Relaxed structures: amorphous SiO2/HfO2 with an oxide layer of 75% Lu and 25% Ta

Each slab has the added oxide between SiO2 below and HfO2 above. Learned potentials melted, quenched and relaxed it. DFT then relaxed only its middle, for up to 12 steps.

A slab (Hf24Lu6O110Si24Ta2), relaxed in r2SCAN:
166
Lattice="10.5 0 0 0 10.5 0 0 0 29" pbc="T T F"
O 6.931 1.698 5.031
O 6.355 4.455 5.261
O 7.755 9.486 5.255
O 8.863 3.273 5.38
O 6.727 7.056 5.53
O 9.401 7.14 5.618
Si 7.271 3.165 5.675
Si 6.895 0.259 5.833
O 5.298 10.439 5.835
O 0.881 2.665 5.868
O 4.234 6.1 5.945
Si 8.002 7.991 5.917
Si 5.842 5.8 6.076
O 1.516 6.285 6.084
O 3.029 1.208 6.453
Si 10.006 3.238 6.517
O 3.01 3.944 6.475
Si 10.464 6.344 6.624
Si 2.876 5.554 6.669
Si 2.219 2.569 6.787
Si 4.367 0.51 7.038
O 10.113 4.796 6.963
O 7.133 3.147 7.288
O 7.339 0.576 7.391
O 8.03 8.326 7.501
O 6.109 5.636 7.663
O 9.803 2.257 7.836
O 5.075 1.674 7.941
O 10.271 7.116 8.048
O 4.183 9.731 8
Si 6.678 1.872 8.158
O 2.779 5.827 8.268
O 1.797 2.549 8.367
O 5.492 7.721 8.642
Si 8.895 7.682 8.706
Si 0.388 2.77 9.065
Si 6.279 6.38 9.054
Si 4.339 8.675 9.168
O 7.873 6.556 9.338
O 2.822 8.258 9.418
O 0.612 4.351 9.533
O 7.061 2.175 9.712
Si 1.888 5.432 9.66
O 9.109 8.676 9.932
O 0.268 1.734 10.277
O 5.567 5.691 10.311
O 1.245 6.73 10.473
O 3.036 4.785 10.594
Si 1.914 8.208 10.745
O 4.854 8.937 10.658
O 1.035 9.61 10.735
O 5.517 0.73 11.136
Si 6.183 2.172 11.086
O 5.102 3.326 11.174
Si 4.52 4.856 11.242
Si 0.324 0.463 11.281
O 9.172 0.14 11.468
Si 8.765 9.041 11.467
Si 5.682 9.748 11.715
O 7.181 9.09 11.853
O 2.763 8.267 12.123
O 7.051 2.189 12.508
O 9.583 8.208 12.558
O 4.457 5.42 12.724
O 0.601 0.927 12.773
O 5.137 9.615 13.208
Lu 9.125 1.411 13.418
O 9.797 3.585 13.924
Ta 3.223 8.806 13.909
Si 6.43 2.737 14.001
O 6.823 4.271 13.99
O 2.84 0.08 14.194
O 4.784 2.651 14.19
O 8.629 10.005 14.415
O 1.594 8.124 14.496
Hf 10.148 8.477 14.518
Lu 5.23 5.691 14.608
O 7.08 6.746 14.581
Lu 6.64 8.724 14.592
O 1.972 2.994 14.765
O 4.543 7.751 14.837
O 7.34 1.846 14.997
Si 0.33 3.13 15.082
Lu 8.512 5.197 15.107
Si 3.576 2.993 15.24
O 10.351 1.582 15.426
O 9.656 6.929 15.443
Lu 1.861 0.571 15.954
O 3.894 4.399 16.037
O 0.047 9.588 16.331
Lu 8.428 0.562 16.407
O 10.431 4.038 16.358
O 3.554 1.971 16.493
O 6.904 4.57 16.581
O 7.176 9.284 16.552
O 3.095 9.512 16.617
O 8.662 2.422 18.02
Hf 3.389 3.559 18.014
O 6.694 0.71 18.104
O 1.623 2.203 18.052
O 1.72 7.475 18.11
Hf 10.49 8.643 18.092
Ta 7.163 3.815 18.196
O 1.745 4.725 18.208
O 8.691 7.651 18.208
O 5.378 3.016 18.329
O 8.865 4.883 18.304
Hf 0.019 3.694 18.415
O 5.237 8.119 18.378
Hf 3.268 8.905 18.373
Hf 7.111 9.091 18.533
O 9.096 10.16 18.55
O 1.372 9.923 18.944
O 3.847 5.28 19.225
O 3.792 0.102 19.382
O 6.759 5.257 19.441
Hf 5.436 1.288 19.609
Hf 1.91 1.159 19.721
Hf 8.501 1.157 19.733
Hf 1.816 6.192 19.651
Hf 8.81 6.337 19.721
Hf 5.244 6.599 19.744
O 0.078 5.095 19.995
O 10.469 2.172 20.074
O 3.464 2.529 20.051
O 10.491 7.652 20.11
O 7.086 2.592 20.179
O 3.413 7.638 20.211
O 7.084 7.661 20.204
O 6.94 10.378 20.274
O 1.762 1.292 21.823
O 5.265 1.292 21.823
O 8.76 1.286 21.82
O 1.757 6.541 21.821
O 5.263 6.543 21.818
O 8.766 6.536 21.819
O 1.763 3.817 22.012
O 5.262 3.818 22.009
O 8.762 3.812 22.015
O 1.763 9.067 22.012
O 5.262 9.069 22.01
O 8.764 9.063 22.012
Hf 0.013 2.698 22.304
Hf 3.512 2.701 22.304
Hf 7.011 2.699 22.305
Hf 0.012 7.947 22.305
Hf 3.511 7.953 22.301
Hf 7.011 7.95 22.3
Hf 1.763 0.034 23.404
Hf 5.263 0.035 23.403
Hf 8.762 0.032 23.403
Hf 1.762 5.285 23.403
Hf 5.262 5.286 23.4
Hf 8.762 5.284 23.403
O 0.01 1.324 23.775
O 3.513 1.326 23.775
O 7.013 1.326 23.779
O 0.014 4.133 23.83
O 3.513 4.136 23.829
O 7.009 4.136 23.83
O 0.01 6.574 23.78
O 3.511 6.576 23.771
O 7.012 6.577 23.771
O 0.013 9.383 23.831
O 3.513 9.384 23.831
O 7.011 9.384 23.826

A slab (Hf24Lu6O110Si24Ta2), relaxed in r2SCAN:
166
Lattice="10.5 0 0 0 10.5 0 0 0 29" pbc="T T F"
O 0.493 5.216 5.077
O 2.573 7.153 5.265
O 10.473 7.84 5.52
O 10.097 2.412 5.68
Si 1.056 6.641 5.702
O 5.292 7.533 5.784
O 3.752 9.564 5.817
O 7.954 8.522 5.93
Si 0.107 3.94 6.069
O 7.368 5.939 6.144
Si 3.743 7.962 6.117
O 5.491 1.182 6.283
Si 6.806 7.455 6.4
O 10.063 10.273 6.407
Si 9.496 8.738 6.472
O 2.925 1.389 6.556
Si 4.159 0.345 6.709
O 8.011 1.134 6.817
Si 9.605 1.288 6.788
O 1.523 3.655 6.773
O 6.892 3.44 6.937
O 9.396 4.462 7.006
Si 6.64 1.864 7.214
Si 7.82 4.749 7.17
O 1.114 6.364 7.294
Si 2.595 2.684 7.446
O 3.295 7.754 7.681
O 3.906 3.559 7.765
O 6.683 7.696 8.012
O 9.544 8.254 8.033
O 5.128 5.672 8.233
O 4.412 10.347 8.245
O 10.08 1.79 8.283
Si 2.109 6.927 8.426
O 7.615 5.301 8.688
O 6.284 1.548 8.78
O 2.072 2.208 8.882
Si 4.027 4.717 8.886
Si 6.416 6.373 8.896
O 0.784 10.193 9.08
O 2.713 5.616 9.174
Si 0.753 1.309 9.283
Si 0.003 8.775 9.292
Si 5.422 0.344 9.452
O 1.241 7.745 9.503
O 6.302 9.58 9.939
O 4.605 4.092 10.222
O 6.16 6.889 10.387
O 9.647 8.83 10.669
O 4.744 0.957 10.798
O 0.386 1.541 10.835
Si 6.082 8.389 11.037
O 9.998 3.953 11.28
O 9.313 6.47 11.676
Si 4.654 4.26 11.818
O 4.713 8.613 11.793
Si 10.08 2.436 11.894
Si 8.945 8.036 11.896
O 7.394 8.393 12.008
Si 4.68 1.451 12.34
O 8.603 2.03 12.337
O 6.215 4.189 12.255
O 3.928 2.893 12.376
Si 9.818 5.126 12.374
O 3.8 5.466 12.385
O 3.682 0.534 13.214
O 6.031 1.52 13.234
Lu 3.289 8.98 13.198
O 0.45 2.488 13.325
O 0.661 5.094 13.287
O 1.054 10.146 13.345
Hf 7.279 3.078 13.44
O 9.508 8.379 13.398
O 1.563 7.692 13.529
O 8.81 4.614 13.587
Lu 2.545 5.861 13.91
Si 0.463 8.81 13.973
Lu 1.967 1.277 14.336
O 4.114 7.389 14.381
Hf 10.363 3.709 14.887
O 6.222 3.966 15.095
O 3.716 2.428 15.185
O 8.616 2.727 15.37
O 2.8 9.93 15.458
O 0.252 8.755 15.603
O 5.72 9.195 15.663
O 3.467 5.295 15.841
O 0.631 5.431 15.826
Lu 4.626 0.488 15.995
O 1.059 2.505 15.968
Ta 4.973 7.571 16
Ta 4.663 3.719 16.091
O 6.384 6.404 16.243
Lu 9.721 7.018 16.218
O 5.729 2.141 16.782
Hf 7.509 3.034 16.995
O 3.446 7.534 17.298
Lu 1.804 9.364 17.298
O 8.48 4.747 17.485
Hf 2.041 5.556 17.453
O 3.018 0.817 17.64
O 3.231 3.691 17.683
O 0.698 7.241 17.831
O 5.788 4.33 17.864
O 8.523 7.456 17.868
O 5.425 0.007 17.985
O 0.382 0.509 17.953
Hf 1.552 2.238 18.094
O 0.691 4.129 18.143
O 5.892 7.92 18.235
Hf 6.965 6.042 18.294
O 8.475 2.305 18.586
Si 6.375 9.446 18.71
O 7.886 9.88 18.933
O 3.023 5.804 19.246
O 2.991 9.247 19.337
Hf 9.511 0.556 19.404
Hf 9.568 4.137 19.385
Hf 4.053 7.546 19.443
Hf 4.034 0.63 19.463
Hf 4.317 3.941 19.46
Hf 9.768 7.39 19.461
O 2.857 2.31 19.718
O 8.287 5.767 19.788
O 0.138 2.288 19.907
O 5.393 2.273 19.919
O 5.491 5.85 19.893
O 10.456 9.256 19.927
O 0.278 5.758 20.007
O 5.482 9.354 20.075
O 4.254 0.542 21.596
O 9.504 0.539 21.592
O 4.254 4.046 21.599
O 9.506 4.041 21.588
O 4.253 7.542 21.599
O 9.503 7.54 21.589
O 1.534 0.539 21.796
O 6.784 0.538 21.783
O 1.535 4.037 21.793
O 6.784 4.039 21.784
O 1.534 7.54 21.794
O 6.781 7.536 21.791
Hf 0.421 2.288 22.078
Hf 5.669 2.288 22.074
Hf 0.422 5.789 22.074
Hf 5.667 5.786 22.082
Hf 0.42 9.288 22.077
Hf 5.669 9.289 22.076
Hf 3.008 0.539 23.184
Hf 8.255 0.536 23.174
Hf 3.006 4.038 23.185
Hf 8.257 4.036 23.173
Hf 3.006 7.539 23.186
Hf 8.258 7.535 23.175
O 9.552 2.291 23.548
O 9.553 5.786 23.546
O 9.553 9.285 23.549
O 1.861 2.289 23.61
O 4.304 2.292 23.55
O 7.111 2.286 23.597
O 1.861 5.789 23.605
O 4.304 5.789 23.56
O 7.111 5.784 23.603
O 1.863 9.289 23.609
O 4.306 9.291 23.555
O 7.112 9.29 23.598

A slab (Hf24Lu6O110Si24Ta2), relaxed in r2SCAN:
166
Lattice="10.5 0 0 0 10.5 0 0 0 29" pbc="T T F"
O 1.396 0.926 5.123
O 4.021 1.155 5.165
O 2.792 8.955 5.17
O 6.609 2.054 5.318
O 0.823 3.657 5.428
Si 2.76 0.124 5.583
O 9.337 1.757 5.57
O 4.261 6.503 5.62
O 4.731 3.863 5.693
Si 0.438 2.083 5.813
Si 5.057 2.26 5.851
O 1.676 6.366 6.018
Si 2.963 7.455 6.001
O 9.622 5.495 6.23
Si 7.914 2.068 6.324
Si 0.707 5.04 6.367
Si 5.08 5.308 6.418
O 6.716 5.609 6.431
O 8.079 3.522 7.028
Si 8.201 5.135 7
O 2.84 0.066 7.202
O 0.707 1.94 7.395
O 7.493 1.018 7.514
O 5.08 1.998 7.464
O 3.342 8.028 7.478
O 5.368 9.921 7.777
O 1.086 4.467 7.879
O 4.499 5.243 7.947
Si 3.788 9.513 7.971
Si 6.01 0.874 8.193
O 8.447 5.785 8.457
Si 0.792 3.009 8.598
O 2.319 2.84 9.208
Si 4.69 5.815 9.474
O 3.407 9.55 9.558
O 6.216 6.251 9.671
O 5.923 0.897 9.77
O 10.315 2.462 9.755
Si 7.823 6.393 9.852
O 8.244 8.009 9.922
O 3.822 7.041 10.052
O 9.836 10.301 10.101
O 4.178 4.552 10.35
Si 3.075 3.388 10.498
Si 3.139 8.374 10.651
Si 10.486 1.169 10.786
O 1.571 7.96 10.832
Si 8.917 9.162 10.834
O 4.02 2.167 11.045
Si 5.47 1.455 11.187
O 8.285 5.623 11.163
O 1.399 0.874 11.44
O 1.881 3.819 11.51
O 6.87 2.22 11.644
O 7.795 10.082 11.619
O 9.441 1.629 11.983
O 9.8 8.424 12.002
Si 0.696 7.611 12.141
O 3.576 8.829 12.123
Si 7.955 1.09 12.196
O 0.422 5.974 12.182
O 5.196 0.625 12.533
Lu 3.047 0.602 12.747
Si 1.412 4.761 12.725
Lu 8.623 5.11 13.14
O 5.712 7.022 13.39
O 2.725 5.305 13.47
O 1.321 7.934 13.599
O 0.349 3.998 13.741
O 7.618 1.102 13.784
O 3.614 2.614 13.811
Lu 3.672 7.291 13.827
O 6.86 4.17 13.877
O 8.372 7.125 14.049
Lu 5.73 2.375 14.085
Si 6.84 7.609 14.335
O 6.665 9.221 14.449
O 3.21 0.016 14.775
Si 7.307 0.058 15.014
Lu 10.193 8.295 15.176
Hf 3.312 3.914 15.299
O 8.882 4.699 15.445
O 8.816 10.199 15.46
O 0.707 10.462 15.524
O 4.013 5.791 15.583
O 1.252 5.582 15.749
Ta 0.111 4.085 15.784
O 6.32 0.99 15.873
O 5.128 3.391 15.872
Lu 6.621 4.918 15.889
O 6.479 7.107 15.887
O 3.784 8.174 15.879
O 1.723 2.903 16.211
Si 9.948 0.55 16.344
Ta 2.554 9.847 16.324
O 9.598 2.155 16.355
O 1.451 8.265 16.526
Hf 2.624 6.617 16.899
O 9.301 7.659 16.884
Hf 5.447 8.166 17.314
O 6.932 9.547 17.484
O 4.176 9.854 17.563
O 3.157 4.463 17.735
O 1.943 0.51 17.815
O 10.495 4.426 17.769
O 7.489 4.51 17.832
O 9.782 10.319 17.776
Hf 5.91 0.804 18.05
Hf 8.87 2.999 18.305
O 4.199 6.926 18.301
O 4.146 1.862 18.446
Hf 2.114 2.685 18.391
Hf 8.523 8.508 18.405
O 7.482 1.729 18.658
O 6.758 7.316 18.703
O 1.759 6.532 18.816
O 0.061 2.126 18.914
Hf 0.395 0.211 19.547
Hf 3.642 5.383 19.479
Hf 0.208 5.564 19.518
Hf 7.32 5.582 19.524
O 9.117 6.753 19.493
Hf 3.472 0.18 19.551
O 5.443 10.192 19.713
O 5.483 4.695 19.919
O 1.952 4.22 19.983
O 8.963 4.203 19.982
O 1.942 9.407 19.992
O 9.283 9.48 20.025
O 2.11 1.553 20.085
O 0.25 0.232 21.652
O 3.76 0.232 21.654
O 7.25 0.232 21.655
O 0.254 5.483 21.652
O 3.758 5.48 21.654
O 7.252 5.482 21.654
O 0.254 2.952 21.841
O 3.756 2.95 21.843
O 7.258 2.952 21.845
O 0.25 8.203 21.856
O 3.754 8.202 21.853
O 7.248 8.201 21.854
Hf 2.006 4.066 22.13
Hf 5.507 4.068 22.13
Hf 9.006 4.066 22.132
Hf 2.002 9.314 22.137
Hf 5.502 9.319 22.142
Hf 8.999 9.315 22.139
Hf 0.252 1.479 23.236
Hf 3.754 1.479 23.237
Hf 7.254 1.48 23.239
Hf 0.251 6.725 23.242
Hf 3.752 6.726 23.242
Hf 7.249 6.726 23.243
O 2.002 0.18 23.609
O 5.503 0.183 23.618
O 8.999 0.18 23.611
O 2.002 5.426 23.608
O 5.503 5.429 23.612
O 9.003 5.428 23.61
O 2.003 2.622 23.655
O 5.505 2.626 23.657
O 9.007 2.624 23.661
O 2.002 7.869 23.665
O 5.499 7.873 23.671
O 8.998 7.87 23.666

A slab (Hf24Lu6O110Si24Ta2), relaxed in r2SCAN:
166
Lattice="10.5 0 0 0 10.5 0 0 0 29" pbc="T T F"
O 1.267 0.123 5.145
O 0.49 7.967 5.249
O 6.557 0.323 5.339
O 2.345 2.781 5.317
O 9.202 10.196 5.386
O 3.813 0.568 5.457
O 9.549 5.747 5.637
O 5.148 8.707 5.746
Si 0.176 9.542 5.717
Si 2.338 1.19 5.774
O 1.743 5.409 5.802
O 7.135 4.186 5.963
O 4.388 4.452 6.03
Si 0.481 6.482 6.035
Si 5.132 10.328 6.002
O 7.004 6.656 6.058
Si 2.765 4.144 6.172
Si 8.097 5.47 6.338
Si 7.849 10.387 6.27
Si 6.256 7.944 6.677
Si 5.749 4.013 6.853
O 7.51 8.94 6.941
O 0.181 9.492 7.331
O 1.971 1.234 7.358
O 5.652 2.505 7.407
O 7.8 0.941 7.531
O 5.297 0.058 7.628
O 0.517 6.892 7.609
O 2.685 3.723 7.742
O 8.501 5.274 7.914
O 5.387 7.601 8.008
Si 6.307 1.23 8.179
O 5.978 4.854 8.244
Si 0.326 8.301 8.399
Si 2.272 2.344 8.487
O 1.831 8.618 8.968
Si 7.288 5.404 9.062
O 0.894 2.322 9.331
O 3.572 2.082 9.468
Si 5.415 7.678 9.608
O 6.601 0.831 9.684
O 9.956 7.964 9.789
O 6.713 6.719 9.897
O 3.91 7.308 10.098
O 8.766 2.252 10.252
O 6.041 3.074 10.281
O 7.969 4.667 10.303
Si 2.625 8.305 10.329
O 5.754 9.045 10.409
Si 10.375 2.255 10.606
Si 4.547 2.594 10.66
Si 7.59 3.206 10.875
Si 6.119 0.028 10.968
O 3.12 9.671 10.996
O 0.144 3.689 11.302
O 1.546 7.55 11.316
O 3.83 3.854 11.366
Si 10.416 7.572 11.367
O 4.85 1.116 11.488
O 0.183 1.026 11.58
O 10.072 6.092 12.053
O 7.096 10.313 12.179
O 9.677 8.625 12.396
O 7.495 3.238 12.452
Si 0.333 4.678 12.527
Si 3.492 4.693 12.745
O 1.885 4.893 12.826
Hf 3.558 10.396 12.792
Lu 7.534 8.427 13.031
O 4.043 6.163 13.083
Lu 0.315 0.025 13.337
O 2.016 9.163 13.396
O 4.772 8.901 13.505
O 2.256 1.305 13.596
O 4.07 3.617 13.809
O 10.12 4.072 13.871
Lu 8.023 4.586 13.889
O 7.348 6.57 14.212
Hf 3.114 7.676 14.151
O 4.67 0.808 14.355
Ta 3.403 2.227 14.92
O 7.326 9.177 14.959
O 10.058 1.02 15.165
O 1.797 6.75 15.374
O 7.405 3.584 15.548
Hf 5.395 9.724 15.489
O 2.042 3.404 15.604
O 9.399 7.51 15.713
O 3.401 8.923 15.703
Hf 0.109 2.889 15.904
O 6.746 1.008 16.052
O 5.401 7.67 16.124
O 4.81 2.934 16.227
Hf 7.322 7.327 16.152
Si 6.397 2.575 16.289
O 9.901 4.739 16.422
O 3.014 1.044 16.485
Ta 0.276 6.689 16.583
Lu 8.677 0.247 16.772
O 9.225 2.363 17.423
Lu 3.186 7.76 17.476
O 0.858 8.27 17.49
O 7.099 5.829 17.624
O 7.504 8.993 17.59
O 5.024 10.121 17.586
O 1.161 2.527 17.701
Si 3.617 0.44 17.841
O 6.815 2.881 17.843
O 1.981 5.744 17.792
Lu 2.946 3.719 17.9
Hf 8.507 4.297 17.993
O 9.763 6.268 18.31
O 2.747 9.703 18.434
O 9.905 0.147 18.667
O 3.985 1.724 18.786
O 4.818 7.587 18.9
O 4.676 4.35 19.041
Hf 6.255 9.193 19.14
Hf 0.141 2.072 19.289
Hf 0.905 9.416 19.298
Hf 5.93 5.94 19.357
Hf 5.732 2.539 19.472
O 9.818 3.974 19.462
Hf 0.758 5.65 19.479
O 6.692 0.638 19.763
O 1.887 3.999 19.854
O 7.128 4.191 19.881
O 1.608 7.539 19.898
O 7.153 7.563 19.929
O 1.55 0.719 19.95
O 0.571 2.354 21.514
O 5.818 2.36 21.52
O 0.563 5.858 21.518
O 5.815 5.854 21.505
O 0.565 9.348 21.52
O 5.818 9.349 21.513
O 3.095 2.352 21.713
O 8.344 2.356 21.708
O 3.089 5.854 21.706
O 8.342 5.856 21.717
O 3.092 9.352 21.708
O 8.343 9.357 21.721
Hf 1.98 0.602 21.999
Hf 7.231 0.606 22.004
Hf 1.979 4.103 21.997
Hf 7.228 4.106 21.998
Hf 1.974 7.603 22.002
Hf 7.23 7.605 21.998
Hf 4.564 2.353 23.102
Hf 9.815 2.356 23.097
Hf 4.565 5.853 23.09
Hf 9.813 5.855 23.105
Hf 4.564 9.351 23.095
Hf 9.816 9.354 23.107
O 0.608 0.605 23.47
O 3.417 0.601 23.526
O 5.857 0.603 23.471
O 8.668 0.612 23.532
O 0.608 4.107 23.47
O 3.417 4.105 23.523
O 5.858 4.11 23.47
O 8.666 4.104 23.527
O 0.607 7.606 23.48
O 3.417 7.603 23.522
O 5.857 7.6 23.466
O 8.665 7.606 23.532

A slab (Hf24Lu6O110Si24Ta2), relaxed in r2SCAN:
166
Lattice="10.5 0 0 0 10.5 0 0 0 29" pbc="T T F"
O 7.506 3.908 5.019
O 5.923 6.235 5.208
O 10.264 2.8 5.296
Si 8.931 3.667 5.805
Si 6.281 4.722 5.78
O 3.517 6.931 5.837
O 1.143 0.468 5.926
O 2.437 2.69 5.933
O 4.933 3.802 5.852
O 5.306 8.948 5.85
O 4.754 1.205 6.144
O 9.44 5.187 6.115
Si 5.055 7.336 6.074
Si 0.943 2.064 6.211
O 1.452 8.335 6.332
Si 3.985 2.627 6.481
O 1.377 5.684 6.657
Si 2.263 7.018 6.84
Si 4.836 10.209 6.809
Si 1.723 9.815 6.911
O 8.547 2.899 7.188
O 3.308 9.922 7.236
O 6.855 5.044 7.269
Si 10.419 5.594 7.336
O 5.298 7.05 7.661
O 0.447 2.175 7.781
O 3.798 2.827 8.085
O 10.167 6.987 8.112
O 5.816 10.239 8.115
Si 6.586 6.3 8.253
O 7.691 7.498 8.318
O 1.031 9.946 8.333
Si 9.658 3 8.366
O 2.628 7.058 8.421
O 10.247 4.505 8.518
Si 9.073 7.584 9.127
Si 3.857 2.098 9.535
O 9.362 9.078 9.489
Si 6.153 0.201 9.641
O 2.732 0.913 9.741
O 5.38 1.619 9.81
O 9.244 2.556 9.844
O 6.191 5.934 9.806
Si 1.524 10.304 9.824
Si 2.429 7.315 10.009
O 7.716 0.347 10.088
O 2.09 8.861 10.385
O 5.359 9.629 10.542
O 0.172 0.329 10.608
O 3.58 3.271 10.609
O 1.212 6.364 10.566
O 9.07 6.799 10.558
O 3.779 6.782 10.729
Si 9.129 10.154 10.672
O 1.101 2.916 11.12
Si 5.296 6.392 11.107
Si 10.019 3.011 11.195
Si 10.323 6.104 11.334
O 9.708 4.591 11.403
Si 2.553 2.985 11.823
O 5.929 7.654 11.962
Si 5.322 9.197 12.107
O 5.483 5.227 12.23
O 8.905 9.66 12.171
O 9.424 2.229 12.47
O 2.908 1.655 12.618
O 2.582 4.305 12.799
O 10.404 6.478 12.9
O 3.907 9.401 12.852
O 6.2 10.224 13.002
Lu 7.644 5.621 13.209
Hf 4.072 0.667 13.906
O 5.008 2.679 13.996
Hf 4.397 4.609 13.964
Lu 8.039 10.165 14.018
Si 9.396 2.7 14.053
O 9.199 4.313 14.06
Lu 1.018 4.758 14.281
O 7.84 7.329 14.353
O 8.17 1.786 14.606
Lu 10.028 7.775 14.644
O 6.432 4.738 14.692
O 0.313 2.524 14.833
O 4.557 6.429 14.901
O 10.07 9.829 14.992
O 2.707 0.403 15.203
O 2.846 4.662 15.334
O 1.237 6.696 15.301
O 5.774 0.703 15.455
Hf 6.446 2.791 15.526
Lu 0.853 0.678 16.116
Lu 6.295 6.932 16.064
Hf 2.981 6.548 16.253
O 7.386 9.362 16.293
O 7.935 3.756 16.563
O 9.263 7.365 16.622
O 4.964 3.136 16.699
O 4.45 8.088 16.677
Si 6.476 0.127 16.779
O 7.281 1.316 17.546
O 10.457 2.119 17.762
Ta 8.763 8.634 17.788
O 9.76 10.246 17.842
Ta 9.111 3.416 17.907
O 3.074 5.422 17.916
O 5.841 5.659 17.869
O 2.489 0.166 18.007
O 5.504 10.26 18.012
O 9.931 5.04 18.124
O 2.235 7.765 18.154
Hf 3.776 9.116 18.212
Hf 4.499 3.967 18.37
O 7.132 7.936 18.519
O 2.866 2.988 19.023
O 9.775 8.037 19.287
Hf 9.658 0.929 19.509
O 8.587 2.684 19.549
O 5.705 2.844 19.463
Hf 6.242 1.05 19.575
Hf 2.784 6.464 19.61
Hf 6.12 6.587 19.617
Hf 2.676 1.234 19.681
Hf 9.731 6.187 19.748
O 4.413 7.841 19.67
O 7.968 0.026 20.129
O 4.39 0.21 20.145
O 0.917 0.378 20.226
O 4.465 5.307 20.16
O 1.057 5.548 20.221
O 7.872 5.563 20.159
O 2.706 1.319 21.843
O 6.207 1.323 21.843
O 9.707 1.318 21.844
O 2.705 6.567 21.827
O 6.203 6.571 21.826
O 9.709 6.567 21.83
O 2.706 4.037 22.028
O 6.208 4.042 22.03
O 9.71 4.037 22.026
O 2.705 9.292 22.034
O 6.208 9.296 22.038
O 9.706 9.291 22.034
Hf 0.958 5.154 22.309
Hf 4.456 5.153 22.308
Hf 7.96 5.153 22.307
Hf 0.956 10.406 22.326
Hf 4.456 10.406 22.325
Hf 7.958 10.407 22.328
Hf 2.707 2.569 23.425
Hf 6.208 2.571 23.425
Hf 9.709 2.571 23.425
Hf 2.705 7.813 23.416
Hf 6.206 7.813 23.416
Hf 9.706 7.815 23.418
O 0.96 1.272 23.802
O 4.458 1.271 23.801
O 7.958 1.274 23.802
O 0.957 3.716 23.844
O 4.456 3.714 23.841
O 7.96 3.716 23.84
O 0.96 6.517 23.786
O 4.455 6.516 23.784
O 7.955 6.519 23.78
O 0.954 8.959 23.847
O 4.455 8.957 23.846
O 7.957 8.959 23.849
